Relaxed structures: KNaPbN2

A uniaxial stress strained KNaPbN2 along [110]. Positive strain is tensile. Indices refer to the conventional cell of the ordered crystal (P-4m2). The atoms and the rest of the lattice relaxed, so that the only stress is the imposed one.

KNaPbN2 (P-4m2), -0.75% uniaxial strain along [110], relaxed in PBE (Quantum ESPRESSO):
{"group": "C222", "cell": {"a": 5.756, "b": 5.804, "c": 6.455}, "sites": [["K", "2a", 0, 0, 0], ["N", "4k", 0.25, 0.25, 0.6802], ["Na", "2d", 0, 0, 0.5], ["Pb", "2c", 0, 0.5, 0.5]]}

KNaPbN2 (P-4m2), +0.75% uniaxial strain along [110], relaxed in PBE (Quantum ESPRESSO):
{"group": "C222", "cell": {"a": 5.796, "b": 5.843, "c": 6.43}, "sites": [["K", "2a", 0, 0, 0], ["N", "4k", 0.25, 0.25, 0.3208], ["Na", "2d", 0, 0, 0.5], ["Pb", "2c", 0, 0.5, 0.5]]}

KNaPbN2 (P-4m2), +1.5% uniaxial strain along [110], relaxed in PBE (Quantum ESPRESSO):
{"group": "C222", "cell": {"a": 5.793, "b": 5.887, "c": 6.418}, "sites": [["K", "2a", 0, 0, 0], ["N", "4k", 0.25, 0.25, 0.3213], ["Na", "2d", 0, 0, 0.5], ["Pb", "2c", 0, 0.5, 0.5]]}

KNaPbN2 (P-4m2), +1.5% uniaxial strain along [110], other dimensions held, relaxed in PBE (Quantum ESPRESSO):
{"group": "C222", "cell": {"a": 5.8, "b": 5.887, "c": 6.443}, "sites": [["K", "2a", 0, 0, 0], ["N", "4k", 0.25, 0.25, 0.3218], ["Na", "2d", 0, 0, 0.5], ["Pb", "2c", 0, 0.5, 0.5]]}
